Relaxed structures from a DFT study of Ta(CH3) adsorbed on Si-terminated TaSi2(10-12)

They can include metastable forms and reference structures, such as a clean host or a free molecule. Learned potentials proposed many of the starting structures, and made any amorphous part.

A slab (CH3Si60Ta28), relaxed in rev-vdW-DF2 with the first 45 atoms held:
92
Lattice="14.3049 0 0 -4.6427 10.6756 0 0 0 25" pbc="T T F"
Si 10.787 1.638 6
Si 6.519 2.264 6.038
Si -0.298 5.197 6
Si 9.74 5.822 6.038
Si 2.923 8.755 6
Si -1.344 9.381 6.038
Si 13.721 0.529 6.488
Si 2.636 4.087 6.488
Si 5.857 7.646 6.488
Ta 8.317 0.564 6.88
Si 4.068 1.101 6.86
Ta 11.538 4.123 6.88
Si 7.289 4.66 6.86
Ta 0.454 7.681 6.88
Si 10.509 8.218 6.86
Ta 0.257 3.004 7.31
Ta 3.478 6.563 7.31
Ta 6.698 10.121 7.31
Ta 1.67 0.107 7.74
Ta 4.891 3.665 7.74
Ta 8.112 7.224 7.74
Si 9.069 3.049 7.759
Si -2.015 6.607 7.759
Si 1.205 10.166 7.759
Si 12.182 1.921 8.132
Si 1.098 5.48 8.132
Si 4.319 9.038 8.132
Si 6.761 2.045 8.581
Si 2.493 2.671 8.62
Si 9.981 5.604 8.581
Si 5.714 6.229 8.62
Si -1.103 9.162 8.581
Si 8.935 9.788 8.62
Si 9.695 0.936 9.069
Si -1.389 4.494 9.069
Si 1.831 8.053 9.069
Si 0.042 1.508 9.442
Si 3.263 5.067 9.442
Si 6.483 8.625 9.442
Ta 4.291 0.971 9.461
Ta 7.512 4.53 9.461
Ta 10.733 8.088 9.461
Ta 10.536 3.411 9.891
Ta -0.548 6.97 9.891
Ta 2.672 10.528 9.891
Ta 11.949 0.529 10.319
Si 5.048 3.438 10.311
Ta 0.869 4.045 10.296
Si 8.26 6.998 10.313
Ta 4.079 7.635 10.316
Si -2.814 10.554 10.31
Si 8.184 2.321 10.705
Si 11.382 5.87 10.696
Si 0.313 9.443 10.721
Si 2.716 2.445 11.238
Si 12.765 3.056 11.174
Si 1.702 6.645 11.184
Si 4.914 10.21 11.181
Si 5.923 6.017 11.263
Si 9.14 9.574 11.261
Si 5.644 1.35 11.722
Si 8.877 4.913 11.712
Si -2.202 8.475 11.712
Ta 0.302 1.408 12.015
Ta 3.505 4.964 12.023
Si -0.741 5.455 11.955
Ta 6.729 8.529 12.028
Si 2.522 9.041 12.218
Si 10.409 1.933 12.255
Ta 3.315 0.228 12.394
Ta 6.551 3.785 12.384
Ta 9.763 7.346 12.402
Ta 7.902 0.912 12.849
Si 1.091 3.881 12.947
Ta 11.167 4.505 12.887
Ta 0.031 7.971 12.854
Si 12.22 0.323 12.954
Si 4.35 7.413 12.95
Si 4.131 2.678 13.23
Si 7.377 6.232 13.244
Si -3.706 9.794 13.234
Si 12.995 2.816 13.607
Si 8.861 3.317 13.623
Si 1.757 6.197 13.623
Si 4.925 9.795 13.591
Si 0.986 10.411 13.629
Si -2.355 6.896 13.714
Ta -0.554 5.272 14.521
C -0.289 5.024 16.648
H 0.438 4.214 16.847
H -1.25 4.733 17.111
H 0.074 5.936 17.152

A slab (CH3Si60Ta28), relaxed in rev-vdW-DF2 with the first 45 atoms held:
92
Lattice="14.3049 0 0 -4.6427 10.6756 0 0 0 25" pbc="T T F"
Si 10.787 1.638 6
Si 6.519 2.264 6.038
Si -0.298 5.197 6
Si 9.74 5.822 6.038
Si 2.923 8.755 6
Si -1.344 9.381 6.038
Si 13.721 0.529 6.488
Si 2.636 4.087 6.488
Si 5.857 7.646 6.488
Ta 8.317 0.564 6.88
Si 4.068 1.101 6.86
Ta 11.538 4.123 6.88
Si 7.289 4.66 6.86
Ta 0.454 7.681 6.88
Si 10.509 8.218 6.86
Ta 0.257 3.004 7.31
Ta 3.478 6.563 7.31
Ta 6.698 10.121 7.31
Ta 1.67 0.107 7.74
Ta 4.891 3.665 7.74
Ta 8.112 7.224 7.74
Si 9.069 3.049 7.759
Si -2.015 6.607 7.759
Si 1.205 10.166 7.759
Si 12.182 1.921 8.132
Si 1.098 5.48 8.132
Si 4.319 9.038 8.132
Si 6.761 2.045 8.581
Si 2.493 2.671 8.62
Si 9.981 5.604 8.581
Si 5.714 6.229 8.62
Si -1.103 9.162 8.581
Si 8.935 9.788 8.62
Si 9.695 0.936 9.069
Si -1.389 4.494 9.069
Si 1.831 8.053 9.069
Si 0.042 1.508 9.442
Si 3.263 5.067 9.442
Si 6.483 8.625 9.442
Ta 4.291 0.971 9.461
Ta 7.512 4.53 9.461
Ta 10.733 8.088 9.461
Ta 10.536 3.411 9.891
Ta -0.548 6.97 9.891
Ta 2.672 10.528 9.891
Ta 11.943 0.517 10.316
Si 5.049 3.437 10.31
Ta 0.865 4.087 10.318
Si 8.269 6.996 10.311
Ta 4.089 7.603 10.296
Si -2.825 10.556 10.313
Si 8.176 2.326 10.721
Si 11.404 5.879 10.705
Si 0.298 9.428 10.696
Si 12.778 3.092 11.181
Si 5.936 6.004 11.238
Si 1.681 6.614 11.174
Si 4.922 10.203 11.183
Si 2.698 2.457 11.261
Si 9.143 9.576 11.263
Si 5.661 1.358 11.712
Si 8.865 4.909 11.722
Si -2.208 8.471 11.712
Ta 0.287 1.412 12.028
Ta 3.523 4.967 12.015
Ta 6.726 8.522 12.022
Si 2.48 9.013 11.955
Si 10.386 1.924 12.218
Si -0.676 5.492 12.254
Ta 3.322 0.229 12.402
Ta 6.536 3.787 12.394
Ta 9.772 7.343 12.384
Ta 11.122 4.47 12.849
Ta 7.894 0.853 12.855
Si 4.312 7.44 12.947
Ta 0.082 8.064 12.886
Si 12.212 0.296 12.95
Si 1.135 3.882 12.953
Si 4.157 2.677 13.234
Si 7.352 6.236 13.23
Si -3.707 9.79 13.244
Si 12.79 2.68 13.592
Si 8.85 3.294 13.629
Si 1.912 6.377 13.607
Si -2.223 6.875 13.623
Si 4.98 9.756 13.622
Si 0.866 10.453 13.713
Ta 2.668 8.833 14.52
C 2.932 8.587 16.649
H 3.656 7.776 16.854
H 1.968 8.301 17.108
H 3.295 9.5 17.151
